Relaxed point defects in AgNbSe3 (Cmcm)

Each is one defect in a periodic cell, named by the atoms that it adds and removes. Nearby atoms may have rearranged, and its site needn't be the most stable one. Unless it was free, the lattice is the bulk crystal's, which may come from another functional.

One Se vacancy (Ag12Nb12Se35, net moment 1.2 μB), relaxed in r2SCAN:
59
Lattice="-10.6395 0 0 -5.3198 -7.35 -8.2254 21.279 0 16.4509" pbc="T T T"
Se -10.64 -5.546 -4.753
Se -7.098 -5.591 -4.728
Se -3.542 -5.591 -4.728
Se -5.32 -3.255 -3.586
Nb 0 -4.572 -2.194
Se -5.32 -6.629 -2.13
Se -1.722 -6.57 -2.065
Se 1.722 -6.57 -2.065
Nb -7.081 -4.618 -2.11
Nb -3.559 -4.618 -2.11
Se -8.937 -3.385 -0.604
Se -1.702 -3.385 -0.604
Se -5.32 -3.259 -0.607
Ag -6.943 -0.763 -0.103
Ag -3.696 -0.763 -0.103
Ag 0 -0.78 -0.013
Se -3.565 -5.606 0.517
Se 3.565 -5.606 0.517
Se 0 -5.881 2.017
Nb -1.912 -4.193 2.017
Nb 1.912 -4.193 2.017
Nb 5.32 -4.222 2.017
Se 0 -2.298 2.017
Se -3.584 -2.166 2.017
Se 3.584 -2.166 2.017
Se 3.565 -5.606 3.518
Se 7.074 -5.606 3.518
Ag 0 -0.78 4.048
Ag -3.697 -0.763 4.137
Ag 3.697 -0.763 4.137
Se -1.702 -3.385 4.638
Se 1.702 -3.385 4.638
Se 5.32 -3.259 4.641
Se 8.918 -6.57 6.099
Se 12.361 -6.57 6.099
Nb 3.559 -4.618 6.144
Nb 7.081 -4.618 6.144
Se 5.32 -6.629 6.164
Nb 10.64 -4.572 6.228
Se 5.32 -3.255 7.62
Se 1.803 -3.217 7.643
Se 8.836 -3.217 7.643
Ag 10.64 -0.747 8.167
Ag 3.748 -0.605 8.275
Ag 6.892 -0.605 8.275
Se 7.098 -5.591 8.762
Se 14.181 -5.591 8.762
Se 10.64 -5.546 8.787
Nb 8.852 -4.2 10.243
Nb 12.427 -4.2 10.243
Nb 15.959 -4.234 10.243
Se 7.062 -2.205 10.243
Se 10.64 -2.2 10.243
Se 14.217 -2.205 10.243
Ag 6.892 -0.605 12.21
Ag 14.387 -0.605 12.21
Ag 10.64 -0.747 12.318
Se 8.836 -3.217 12.842
Se 12.443 -3.217 12.842
